Relaxed crystal structures

Sc3Ti4N8 (R-3m), relaxed in r2SCAN:
{"group": "R-3m", "cell": {"a": 6.136, "c": 14.784}, "sites": [["Ti", "3b", 0, 0, 0.5], ["Sc", "9d", 0.5, 0, 0.5], ["Ti", "9e", 0.5, 0, 0], ["N", "6c", 0, 0, 0.2543], ["N", "18h", 0.1542, 0.8458, 0.5839]]}

Sc10Ti4N15 (C2/m), relaxed in r2SCAN:
{"group": "C2/m", "cell": {"a": 10.386, "b": 9.328, "c": 7.61, "beta": 119.31}, "sites": [["Ti", "8j", 0.2118, 0.3369, 0.8115], ["Sc", "8j", 0.9033, 0.166, 0.6073], ["Sc", "4g", 0, 0.3285, 0], ["Sc", "4i", 0.1976, 0, 0.8034], ["Sc", "4i", 0.5968, 0, 0.4008], ["N", "2c", 0, 0, 0.5], ["N", "8j", 0.1152, 0.1804, 0.9034], ["N", "4i", 0.7866, 0, 0.6957], ["N", "8j", 0.2003, 0.3267, 0.2948], ["N", "4h", 0, 0.3325, 0.5], ["N", "4i", 0.6083, 0, 0.8972]]}

Sc9Ti4N14 (P-1), relaxed in r2SCAN:
{"group": "P-1", "cell": {"a": 6.248, "b": 6.974, "c": 8.261, "alpha": 115.23, "beta": 100.84, "gamma": 103.33}, "sites": [["Ti", "2i", 0.6374, 0.1364, 0.4227], ["Ti", "2i", 0.2047, 0.716, 0.1397], ["Sc", "2i", 0.282, 0.2808, 0.8579], ["Sc", "2i", 0.9291, 0.4218, 0.2813], ["Sc", "2i", 0.5787, 0.5758, 0.719], ["Sc", "2i", 0.8575, 0.858, 0.5758], ["Sc", "1d", 0.5, 0, 0], ["N", "2i", 0.3427, 0.0676, 0.2313], ["N", "2i", 0.9548, 0.214, 0.6489], ["N", "2i", 0.6094, 0.3531, 0.0669], ["N", "2i", 0.2537, 0.5048, 0.4988], ["N", "2i", 0.8953, 0.618, 0.9309], ["N", "2i", 0.5291, 0.7913, 0.357], ["N", "2i", 0.1944, 0.9208, 0.761]]}

Sc12Ti5N18 (P-1), relaxed in r2SCAN:
{"group": "P-1", "cell": {"a": 6.264, "b": 8.241, "c": 8.214, "alpha": 69.26, "beta": 100.97, "gamma": 100.96}, "sites": [["Ti", "2i", 0.61, 0.1077, 0.3307], ["Ti", "2i", 0.0563, 0.5537, 0.6668], ["Ti", "1d", 0.5, 0, 0], ["Sc", "2i", 0.2186, 0.2181, 0.6725], ["Sc", "2i", 0.8353, 0.3276, 0.0013], ["Sc", "2i", 0.4447, 0.4415, 0.3359], ["Sc", "2i", 0.6705, 0.6711, -0.0007], ["Sc", "2i", 0.2736, 0.7822, 0.3275], ["Sc", "2i", 0.891, 0.8915, 0.6706], ["N", "2i", 0.3354, 0.0591, 0.1744], ["N", "2i", 0.9129, 0.1683, 0.4973], ["N", "2i", 0.5263, 0.2685, 0.8394], ["N", "2i", 0.1356, 0.3869, 0.1718], ["N", "2i", 0.7595, 0.5001, 0.5001], ["N", "2i", 0.3551, 0.6164, 0.8241], ["N", "2i", 0.9678, 0.6929, 0.1833], ["N", "2i", 0.5815, 0.8406, 0.4992], ["N", "2i", 0.2187, 0.9423, 0.8245]]}

Sc7Ti4N12 (C2/m), relaxed in r2SCAN:
{"group": "C2/m", "cell": {"a": 10.837, "b": 6.208, "c": 7.529, "beta": 90.53}, "sites": [["Ti", "4i", 0.3325, 0, 0.3263], ["Ti", "4e", 0.25, 0.25, 0], ["Sc", "2b", 0, 0.5, 0], ["Sc", "4i", 0.8343, 0, 0.3284], ["Sc", "8j", 0.082, 0.2466, 0.3269], ["N", "4i", 0.1807, 0, 0.1669], ["N", "8j", 0.9039, 0.2693, 0.1737], ["N", "4i", 0.6702, 0, 0.1565], ["N", "2c", 0, 0, 0.5], ["N", "2d", 0, 0.5, 0.5], ["N", "4f", 0.25, 0.25, 0.5]]}

Sc7Ti4N12 (P-1), relaxed in r2SCAN:
{"group": "P-1", "cell": {"a": 6.177, "b": 5.395, "c": 8.252, "alpha": 109.28, "beta": 100.82, "gamma": 89.98}, "sites": [["Ti", "2i", 0.5843, 0.839, 0.3351], ["Ti", "2i", 0.9183, 0.1656, 0.6733], ["Sc", "2i", 0.1634, 0.671, 0.6698], ["Sc", "2i", 0.7562, 0.4994, -0.0001], ["Sc", "2i", 0.3288, 0.3304, 0.3305], ["Sc", "1d", 0.5, 0, 0], ["N", "2i", 0.3093, 0.9094, 0.187], ["N", "2i", 0.8741, 0.7596, 0.4996], ["N", "2i", 0.4577, 0.5818, 0.8308], ["N", "2i", 0.0465, 0.4613, 0.1847], ["N", "2i", 0.6253, 0.2366, 0.501], ["N", "2i", 0.2155, 0.0905, 0.8122]]}

Sc7Ti4N12 (P1), relaxed in r2SCAN:
{"group": "P1", "cell": {"a": 6.211, "b": 5.396, "c": 8.207, "alpha": 109.65, "beta": 100.91, "gamma": 89.84}, "sites": [["Ti", "1a", 0.582, 0.834, 0.331], ["Ti", "1a", 0.4156, 0.1639, 0.6683], ["Ti", "1a", 0.914, 0.16, 0.6757], ["Ti", "1a", 0.7663, 0.4934, 0.0038], ["Sc", "1a", 0.0832, 0.8371, 0.3306], ["Sc", "1a", 0.2462, 0.4951, -0.0005], ["Sc", "1a", 0.1648, 0.6703, 0.6727], ["Sc", "1a", 0.8367, 0.325, 0.3292], ["Sc", "1a", 0.3312, 0.3274, 0.3293], ["Sc", "1a", 0.6722, 0.6668, 0.6725], ["Sc", "1a", 0.5068, -0.0064, 0.0014], ["N", "1a", 0.3233, 0.9083, 0.1828], ["N", "1a", 0.6965, 0.0993, 0.8199], ["N", "1a", 0.8741, 0.7566, 0.5071], ["N", "1a", 0.1288, 0.2489, 0.5038], ["N", "1a", 0.4621, 0.5736, 0.8327], ["N", "1a", 0.5481, 0.4166, 0.1667], ["N", "1a", 0.0299, 0.4342, 0.1655], ["N", "1a", 0.9475, 0.5398, 0.8288], ["N", "1a", 0.6286, 0.2349, 0.5021], ["N", "1a", 0.3818, 0.7572, 0.5026], ["N", "1a", 0.2184, 0.0892, 0.8123], ["N", "1a", 0.7751, 0.8921, 0.1752]]}

Sc9Ti4N14 (P-1), relaxed in r2SCAN:
{"group": "P-1", "cell": {"a": 6.24, "b": 5.405, "c": 9.343, "alpha": 84.4, "beta": 89.59, "gamma": 106.78}, "sites": [["Ti", "2i", 0.352, 0.425, 0.1336], ["Ti", "2i", 0.0736, 0.2815, 0.4246], ["Sc", "2i", 0.7189, 0.8539, 0.2794], ["Sc", "2i", 0.428, 0.7151, 0.5717], ["Sc", "2i", 0.7881, 0.1453, 0.7187], ["Sc", "2i", 0.1391, 0.5744, 0.8612], ["Sc", "1d", 0.5, 0, 0], ["N", "2i", 0.1943, 0.6801, 0.0784], ["N", "2i", 0.5345, 0.1393, 0.2128], ["N", "2i", 0.8969, 0.5663, 0.3608], ["N", "2i", 0.2386, 0.0014, 0.5011], ["N", "2i", 0.6137, 0.4395, 0.6425], ["N", "2i", 0.9539, 0.8427, 0.7665], ["N", "2i", 0.3456, 0.3133, 0.9292]]}

Sc7Ti4N12 (P-1), relaxed in PBEsol:
{"group": "P-1", "cell": {"a": 6.169, "b": 5.356, "c": 8.126, "alpha": 96.38, "beta": 100.42, "gamma": 106.81}, "sites": [["Ti", "2i", 0.4077, 0.4902, 0.1576], ["Ti", "2i", 0.2516, 0.496, 0.4984], ["Sc", "2i", 0.8348, -0.005, 0.3263], ["Sc", "2i", 0.6697, 0.0032, 0.6698], ["Sc", "2i", 0.0815, 0.5048, 0.8372], ["Sc", "1d", 0.5, 0, 0], ["N", "2i", 0.2273, 0.7225, 0.0923], ["N", "2i", 0.6241, 0.2507, 0.2524], ["N", "2i", 0.0384, 0.7397, 0.4196], ["N", "2i", 0.4592, 0.2652, 0.5823], ["N", "2i", 0.8564, 0.7272, 0.7289], ["N", "2i", 0.3143, 0.2754, 0.9181]]}
